Crystal record: Ti3WPt2 (Cmmm)

This crystal was derived from Ti3WIr2 (Cmmm; itself a constructed crystal) by replacing Ir by Pt.

The geometry is from r2SCAN (our DFT code, 500 eV cutoff) under symmetry constraints. Values from the hybrid HSE06 (our DFT code), PBEsol (our DFT code) and the machine-learned potential MACE-MPA-0 follow a separate relaxation.

Computing times, on virtual CPUs of a shared AMD EPYC server
Method | k-points | One run
r2SCAN (our DFT code) | 9×9×13 | 71 s on 1 CPU
r2SCAN (VASP) | 9×9×13 | not given
PBEsol (our DFT code) | 9×9×13 | 46 s on 1 CPU
TASK (VASP) | 9×9×13 | not given
r2SCAN+rVV10 (our DFT code) | 9×9×13 | 49 s on 1 CPU
HSE06 (our DFT code) | 7×7×11 | 56 s on 6 CPUs
MACE-MPA-0 | n/a | under 1 s on 1 CPU
One run is the wall time to compute the 6-atom cell from scratch, at fixed geometry with those k-points, plus any analysis of its bands, orbitals and charges, which differs between methods.

HSE06 tends to make a metal's bands too wide and its moments too large, so a GGA is often nearer to measurement. The density of states is a broadened average over interpolated bands, and can be 20% or more from the value at the Fermi level itself.

data_Ti3WPt2
_symmetry_space_group_name_H-M 'Cmmm'
_symmetry_Int_Tables_number 65
_cell_length_a 4.334
_cell_length_b 12.931
_cell_length_c 3.328
_cell_angle_alpha 90
_cell_angle_beta 90
_cell_angle_gamma 90
loop_
_atom_site_label
_atom_site_fract_x
_atom_site_fract_y
_atom_site_fract_z
Ti1 0 0 0
Ti2 0 0.3369 0
W1 0 0.5 0.5
Pt1 0 0.1695 0.5

Property | r2SCAN | HSE06 | PBEsol | MACE-MPA-0
Formation energy (eV/atom) | −0.691 | −0.716 | −0.655 | −0.658
Volume per atom (Å³) | 15.54 | 15.44 | 15.23 | 15.73
Bulk modulus (GPa) | n/a | n/a | 212 | 190
Density of states at E_F (states/eV per atom) | 0.85 | 0.61 | 0.90 | n/a
Shear modulus (GPa) | n/a | n/a | 67 | 55
Debye temperature from elasticity (K) | n/a | n/a | 307 | 280
Highest phonon at Γ (cm⁻¹) | 273 | 282 | 273 | 257

It has no band gap in r2SCAN, and the states at the Fermi level are mainly Ti d. It has none in HSE06 either.

At 0 K, r2SCAN finds no imaginary vibration at the zone centre.